Relaxed crystal structures

Mg3Ta2Al18 (Fd-3m), relaxed in r2SCAN:
{"group": "Fd-3m", "origin": 2, "cell": {"a": 14.723}, "sites": [["Mg", "8a", 0.125, 0.125, 0.125], ["Mg", "16c", 0, 0, 0], ["Ta", "16d", 0.5, 0.5, 0.5], ["Al", "48f", 0.4828, 0.125, 0.125], ["Al", "96g", 0.0593, 0.0593, 0.3231]]}

Ta6Al7 (R-3m), relaxed in r2SCAN:
{"group": "R-3m", "cell": {"a": 5.115, "c": 27.634}, "sites": [["Ta", "6c", 0, 0, 0.1658], ["Ta", "6c", 0, 0, 0.3519], ["Ta", "6c", 0, 0, 0.4539], ["Al", "3a", 0, 0, 0], ["Al", "18h", 0.1646, 0.8354, 0.7448]]}

Ti2Ta4Al7 (R-3m), relaxed in r2SCAN:
{"group": "R-3m", "cell": {"a": 5.138, "c": 27.639}, "sites": [["Ta", "6c", 0, 0, 0.1655], ["Ti", "6c", 0, 0, 0.3524], ["Ta", "6c", 0, 0, 0.4546], ["Al", "3a", 0, 0, 0], ["Al", "18h", 0.1647, 0.8353, 0.7449]]}

ZrTa2Al4 (I4/mmm), relaxed in r2SCAN:
{"group": "I4/mmm", "cell": {"a": 6.721, "c": 5.399}, "sites": [["Zr", "2a", 0, 0, 0], ["Ta", "4d", 0, 0.5, 0.25], ["Al", "8h", 0.3047, 0.3047, 0]]}

ScTa2Al4 (I4/mmm), relaxed in r2SCAN:
{"group": "I4/mmm", "cell": {"a": 6.749, "c": 5.422}, "sites": [["Sc", "2a", 0, 0, 0], ["Ta", "4d", 0, 0.5, 0.25], ["Al", "8h", 0.3033, 0.3033, 0]]}

TaCo6Al5 (Cmmm), relaxed in r2SCAN:
{"group": "Cmmm", "cell": {"a": 4.116, "b": 12.353, "c": 5.666}, "sites": [["Ta", "2a", 0, 0, 0], ["Co", "4l", 0, 0.5, 0.2534], ["Co", "8n", 0, 0.1671, 0.2526], ["Al", "2d", 0, 0, 0.5], ["Al", "4i", 0, 0.3305, 0], ["Al", "4j", 0, 0.3334, 0.5]]}

TaNbAl6 (P4/mmm), relaxed in r2SCAN:
{"group": "P4/mmm", "cell": {"a": 3.835, "c": 8.542}, "sites": [["Ta", "1a", 0, 0, 0], ["Nb", "1d", 0.5, 0.5, 0.5], ["Al", "1b", 0, 0, 0.5], ["Al", "1c", 0.5, 0.5, 0], ["Al", "4i", 0, 0.5, 0.2491]]}

Zr2Ta4Al7 (R-3m), relaxed in r2SCAN:
{"group": "R-3m", "cell": {"a": 5.195, "c": 28.275}, "sites": [["Ta", "6c", 0, 0, 0.1654], ["Zr", "6c", 0, 0, 0.3526], ["Ta", "6c", 0, 0, 0.4561], ["Al", "3a", 0, 0, 0], ["Al", "18h", 0.1649, 0.8351, 0.7467]]}
